Relaxed point defects in BeAs2Si3 (I-4m2)

Each is one defect in a periodic cell, named by the atoms that it adds and removes. Nearby atoms may have rearranged, and its site needn't be the most stable one. Unless it was free, the lattice is the bulk crystal's, which may come from another functional.

One interstitial H atom (As18Be9HSi27, charge +1), loosely relaxed in r2SCAN:
55
Lattice="-5.7096 -5.7096 -8.0203 -5.7096 5.7096 -8.0203 5.7096 -5.7096 -8.0203" pbc="T T T"
Si -3.798 -5.754 -19.991
Si -1.89 -5.713 -18.663
Si -5.71 -1.913 -18.666
Si -1.902 -1.904 -18.694
As -1.933 -7.63 -17.235
As -5.71 -3.814 -17.219
As -1.91 -3.794 -17.232
Be -3.807 -3.813 -16.03
Be -7.61 -0.016 -16.03
Be -3.809 -0.015 -16.028
H 0.003 -8.065 -14.793
As -3.809 -5.718 -14.816
As 0 -5.653 -14.807
As -7.614 -1.913 -14.814
As -3.807 -1.913 -14.813
As 0.001 -1.858 -14.793
As 0 -9.672 -14.664
Si -1.917 -5.714 -13.383
Si -9.503 -1.909 -13.375
Si -5.71 -1.908 -13.387
Si -1.915 -1.905 -13.378
Si -5.71 1.889 -13.373
Si -9.447 1.863 -13.301
Si -1.972 1.863 -13.302
Si -1.894 -7.611 -12.011
Si 1.893 -7.61 -12.011
Si -5.706 -3.812 -12.032
Si -1.896 -3.809 -12.022
Si 1.893 -3.812 -12.017
Si -5.71 -0.015 -12.013
Si -1.913 -0.042 -11.97
Si -3.805 -3.811 -10.68
Si -0.004 -3.814 -10.652
Si 3.809 -3.81 -10.683
Si -3.808 3.805 -10.674
Si -3.82 -0.003 -10.643
Si 0 -0.02 -10.629
As -3.787 -5.707 -9.231
As 0.001 -5.714 -9.203
As 3.787 -5.705 -9.23
As -3.78 -1.92 -9.215
As -0.002 -1.925 -9.185
As -3.799 1.915 -9.213
Be -5.712 -1.758 -8.183
Be -5.709 1.956 -8.054
Be -1.9 -1.924 -7.986
Be 1.896 -1.922 -7.985
Be -1.903 1.896 -8.01
As -1.9 -3.832 -6.781
As 1.899 -3.829 -6.781
As -1.901 -0.01 -6.798
Si -3.792 -0.003 -5.363
Si -0.001 -0.008 -5.367
Si -0.001 -1.909 -4.007
Be 0 -0.015 -0.107
